Relaxed crystal structures

Y2Pt6Ge (C2/m), relaxed in r2SCAN:
{"group": "C2/m", "cell": {"a": 9.634, "b": 5.596, "c": 6.191, "beta": 103.77}, "sites": [["Y", "4i", 0.3552, 0, 0.141], ["Pt", "4i", 0.1241, 0, 0.6981], ["Pt", "8j", 0.1332, 0.2567, 0.3112], ["Ge", "2a", 0, 0, 0]]}

PtAlGe (F-43m), relaxed in PBEsol:
{"group": "F-43m", "cell": {"a": 5.92}, "sites": [["Ge", "4a", 0, 0, 0], ["Al", "4b", 0.5, 0.5, 0.5], ["Pt", "4c", 0.25, 0.25, 0.25]]}

Li3Pt4Ge (Im-3m), relaxed in r2SCAN:
{"group": "Im-3m", "cell": {"a": 5.925}, "sites": [["Ge", "2a", 0, 0, 0], ["Li", "6b", 0, 0.5, 0.5], ["Pt", "8c", 0.25, 0.25, 0.25]]}

Pt4Cu3Ge (Im-3m), relaxed in r2SCAN:
{"group": "Im-3m", "cell": {"a": 6.034}, "sites": [["Ge", "2a", 0, 0, 0], ["Cu", "6b", 0, 0.5, 0.5], ["Pt", "8c", 0.25, 0.25, 0.25]]}

LiYPt2 (Fm-3m), relaxed in r2SCAN:
{"group": "Fm-3m", "cell": {"a": 6.588}, "sites": [["Y", "4a", 0, 0, 0], ["Li", "4b", 0.5, 0.5, 0.5], ["Pt", "8c", 0.25, 0.25, 0.25]]}

NaYPt2 (Fm-3m), relaxed in r2SCAN:
{"group": "Fm-3m", "cell": {"a": 6.76}, "sites": [["Y", "4a", 0, 0, 0], ["Na", "4b", 0.5, 0.5, 0.5], ["Pt", "8c", 0.25, 0.25, 0.25]]}

Li2Pt3Ge (P-3m1), relaxed in r2SCAN:
{"group": "P-3m1", "cell": {"a": 4.23, "c": 5.128}, "sites": [["Ge", "1a", 0, 0, 0], ["Pt", "1b", 0, 0, 0.5], ["Pt", "2d", "1/3", "2/3", 0.1633], ["Li", "2d", "1/3", "2/3", 0.6564]]}

Li2Pt3Ga (P-3m1), relaxed in r2SCAN:
{"group": "P-3m1", "cell": {"a": 4.209, "c": 5.134}, "sites": [["Ga", "1a", 0, 0, 0], ["Pt", "1b", 0, 0, 0.5], ["Pt", "2d", "1/3", "2/3", 0.1662], ["Li", "2d", "1/3", "2/3", 0.6588]]}

Li3Pt4Ge (R-3m), relaxed in r2SCAN:
{"group": "R-3m", "cell": {"a": 4.203, "c": 20.422}, "sites": [["Ge", "3a", 0, 0, 0], ["Li", "3b", 0, 0, 0.5], ["Li", "6c", 0, 0, 0.2469], ["Pt", "6c", 0, 0, 0.1242], ["Pt", "6c", 0, 0, 0.3743]]}

Li3Pt4Ge (I4/mmm), relaxed in r2SCAN:
{"group": "I4/mmm", "cell": {"a": 4.199, "c": 11.73}, "sites": [["Li", "2a", 0, 0, 0], ["Li", "4e", 0, 0, 0.2466], ["Pt", "8g", 0, 0.5, 0.1264], ["Ge", "2b", 0, 0, 0.5]]}

Li3Pt4Ge (Cmmm), relaxed in r2SCAN:
{"group": "Cmmm", "cell": {"a": 8.374, "b": 5.889, "c": 4.204}, "sites": [["Ge", "2a", 0, 0, 0], ["Li", "2b", 0.5, 0, 0], ["Li", "4h", 0.2526, 0, 0.5], ["Pt", "4e", 0.25, 0.25, 0], ["Pt", "4j", 0, 0.2518, 0.5]]}
